Relaxed structures: C2/c BiVO4(010) on Pbcm TlF(100)

1 cell of BiVO4(010) on 1 of TlF(100), with [101] along [001]; the film is strained by +4.8% and −1.4% in the plane and −0.9% along its normal. The learned potential PET-MAD placed the film on the substrate, for up to three pairs of terminations. DFT then relaxed up to 6 Å on each side of the interface, with the rest of the substrate held and the rest of the film rigid, and the same atoms of each slab alone.

The interface (8 Bi, 12 F, 32 O, 12 Tl and 8 V atoms), relaxed in r2SCAN+rVV10:
72
Lattice="5.0438 0 0 0 5.3555 0 0 0 53.76" pbc="T T F"
Tl 3.783 0.067 7.152
Tl 1.263 2.627 7.158
F 3.786 3.015 7.915
F 1.266 5.038 7.915
F 3.782 0.336 9.576
F 1.258 2.349 9.58
Tl 3.78 2.744 10.333
Tl 1.259 5.292 10.334
Tl 3.783 0.07 13.251
Tl 1.261 2.608 13.251
F 3.783 3.015 14.002
F 1.261 5.018 14.002
F 3.783 0.337 15.672
F 1.261 2.341 15.672
Tl 3.783 2.748 16.423
Tl 1.261 5.286 16.423
Tl 3.794 0.056 19.315
Tl 1.251 2.603 19.311
F 3.764 3.011 20.09
F 1.281 5 20.091
F 3.87 0.354 21.709
F 1.181 2.301 21.702
Tl 3.766 2.72 22.484
Tl 1.281 5.29 22.487
O 0.783 2.445 24.823
O 4.274 0.191 24.873
V 0.042 1.335 25.788
Bi 2.608 4.055 25.812
O 1.371 0.476 26.654
O 3.813 2.227 26.688
O 1.357 3.236 27.589
O 3.803 4.815 27.577
Bi 2.574 1.359 28.449
V 0.055 4.016 28.489
O 4.431 2.769 29.421
O 0.707 5.27 29.416
O 1.924 2.712 30.503
O 3.213 5.329 30.509
V 2.57 4.018 31.406
Bi 0.049 1.337 31.459
O 3.857 3.321 32.344
O 1.281 4.719 32.343
O 3.859 0.639 33.343
O 1.289 2.04 33.338
Bi 0.046 4.025 34.224
V 2.57 1.341 34.28
O 1.921 0.032 35.179
O 3.215 2.652 35.176
O 4.446 0.034 36.235
O 0.691 2.651 36.242
V 0.048 1.341 37.138
Bi 2.571 4.014 37.191
O 1.335 0.644 38.076
O 3.803 2.041 38.075
O 1.337 3.317 39.075
O 3.811 4.717 39.07
Bi 2.568 1.347 39.957
V 0.048 4.019 40.012
O 4.443 2.71 40.911
O 0.693 5.33 40.908
O 1.911 2.767 42.001
O 3.223 5.271 42.005
V 2.569 4.018 42.929
Bi 0.049 1.337 42.987
O 3.872 3.234 43.836
O 1.271 4.804 43.839
O 3.88 0.473 44.765
O 1.261 2.206 44.756
Bi 0.04 4.013 45.586
V 2.571 1.346 45.663
O 1.82 0.213 46.6
O 3.327 2.501 46.581

The strained slab of C2/c BiVO4(010) alone (8 Bi, 32 O and 8 V atoms), relaxed in r2SCAN+rVV10:
48
Lattice="5.0438 0 0 0 5.3555 0 0 0 35.84" pbc="T T F"
O 0.691 2.422 7.003
O 4.258 0.126 7.132
V 0.032 1.318 7.998
Bi 2.653 4.082 8.079
O 1.406 0.496 8.859
O 3.831 2.216 8.94
O 1.367 3.243 9.846
O 3.803 4.806 9.827
Bi 2.577 1.365 10.683
V 0.06 4.003 10.744
O 4.433 2.757 11.674
O 0.703 5.264 11.659
O 1.925 2.708 12.753
O 3.214 5.325 12.759
Bi 0.05 1.333 13.709
V 2.57 4.015 13.655
O 3.858 3.318 14.594
O 1.282 4.716 14.592
O 3.86 0.636 15.593
O 1.29 2.037 15.588
V 2.57 1.338 16.53
Bi 0.047 4.022 16.474
O 1.922 0.029 17.429
O 3.216 2.649 17.426
O 4.447 0.031 18.485
O 0.692 2.647 18.491
V 0.049 1.337 19.388
Bi 2.572 4.011 19.441
O 1.336 0.641 20.326
O 3.804 2.038 20.325
O 1.338 3.314 21.325
O 3.811 4.714 21.32
Bi 2.569 1.344 22.207
V 0.049 4.016 22.262
O 4.444 2.707 23.161
O 0.694 5.327 23.158
O 1.912 2.764 24.251
O 3.224 5.268 24.255
Bi 0.05 1.333 25.237
V 2.57 4.015 25.178
O 3.873 3.231 26.086
O 1.272 4.801 26.089
O 3.881 0.47 27.015
O 1.262 2.203 27.006
Bi 0.041 4.01 27.836
V 2.572 1.343 27.913
O 1.821 0.21 28.85
O 3.328 2.498 28.83

The interface (8 Bi, 12 F, 32 O, 12 Tl and 8 V atoms), relaxed in r2SCAN+rVV10:
72
Lattice="5.0438 0 0 0 5.3555 0 0 0 53.76" pbc="T T F"
Tl 3.783 0.067 7.128
Tl 1.263 2.627 7.134
F 3.786 3.015 7.892
F 1.266 5.038 7.891
F 3.782 0.336 9.553
F 1.258 2.349 9.557
Tl 3.78 2.744 10.31
Tl 1.259 5.292 10.311
Tl 3.783 0.07 13.228
Tl 1.261 2.608 13.228
F 3.783 3.015 13.978
F 1.261 5.018 13.978
F 3.783 0.337 15.649
F 1.261 2.341 15.649
Tl 3.783 2.748 16.399
Tl 1.261 5.286 16.399
Tl 3.81 0.109 19.294
Tl 1.293 2.647 19.304
F 3.821 3.073 20.076
F 1.292 5.046 20.075
F 3.812 0.457 21.678
F 1.352 2.311 21.703
Tl 3.817 2.792 22.471
Tl 1.291 5.338 22.48
O 3.827 0.613 24.691
O 1.554 2.092 24.846
V 2.752 1.24 25.737
Bi 0.317 3.745 25.698
O 1.984 5.169 26.527
O 3.607 2.548 26.613
O 1.001 2.616 27.535
O 4.545 5.334 27.555
V 0.231 1.274 28.415
Bi 2.772 3.969 28.452
O 1.501 0.577 29.336
O 4.068 1.979 29.397
O 1.54 3.262 30.397
O 4.014 4.662 30.391
Bi 2.771 1.292 31.278
V 0.251 3.963 31.334
O 4.646 2.655 32.232
O 0.896 5.274 32.229
O 2.127 2.656 33.289
O 3.416 5.273 33.295
Bi 0.252 1.281 34.245
V 2.773 3.963 34.191
O 4.06 3.266 35.129
O 1.484 4.663 35.128
O 4.062 0.584 36.129
O 1.492 1.984 36.124
Bi 0.249 3.97 37.01
V 2.773 1.285 37.066
O 3.418 2.596 37.962
O 2.124 5.332 37.964
O 0.894 2.595 39.027
O 4.649 5.334 39.021
V 0.251 1.285 39.923
Bi 2.774 3.959 39.977
O 1.538 0.588 40.861
O 4.006 1.985 40.86
O 1.484 3.272 41.853
O 4.05 4.665 41.914
Bi 2.763 1.29 42.804
V 0.275 3.976 42.835
O 4.532 2.623 43.702
O 0.974 5.287 43.69
O 1.916 2.748 44.619
O 3.534 0.114 44.768
Bi 0.164 1.525 45.523
V 2.775 4.019 45.552
O 3.977 3.137 46.406
O 1.709 4.605 46.611

The strained slab of C2/c BiVO4(010) alone (8 Bi, 32 O and 8 V atoms), relaxed in r2SCAN+rVV10:
48
Lattice="5.0438 0 0 0 5.3555 0 0 0 35.84" pbc="T T F"
O 1.723 1.921 6.945
O 3.997 0.46 7.148
V 2.796 1.341 8
Bi 0.186 4.207 8.025
O 3.554 2.798 8.781
O 1.938 0.064 8.936
O 0.995 2.616 9.849
O 4.557 5.298 9.839
V 0.299 1.3 10.703
Bi 2.785 3.975 10.733
O 4.073 1.986 11.621
O 1.507 0.602 11.688
O 1.562 3.265 12.688
O 4.035 4.665 12.683
Bi 2.793 1.295 13.57
V 0.273 3.966 13.625
O 4.668 2.658 14.524
O 0.918 5.277 14.521
O 2.149 2.659 15.58
O 3.438 5.276 15.587
Bi 0.274 1.284 16.536
V 2.795 3.966 16.483
O 4.082 3.269 17.421
O 1.506 4.666 17.42
O 4.084 0.587 18.421
O 1.514 1.987 18.415
Bi 0.271 3.973 19.302
V 2.795 1.289 19.357
O 3.44 2.599 20.253
O 2.146 5.335 20.256
O 0.916 2.598 21.319
O 4.671 5.337 21.312
V 0.273 1.288 22.215
Bi 2.796 3.962 22.268
O 1.56 0.591 23.153
O 4.028 1.989 23.152
O 1.506 3.275 24.145
O 4.072 4.668 24.206
Bi 2.785 1.293 25.096
V 0.297 3.979 25.127
O 4.553 2.626 25.994
O 0.996 5.29 25.982
O 1.938 2.752 26.91
O 3.555 0.117 27.06
Bi 0.185 1.528 27.815
V 2.796 4.022 27.843
O 3.999 3.14 28.697
O 1.73 4.608 28.903
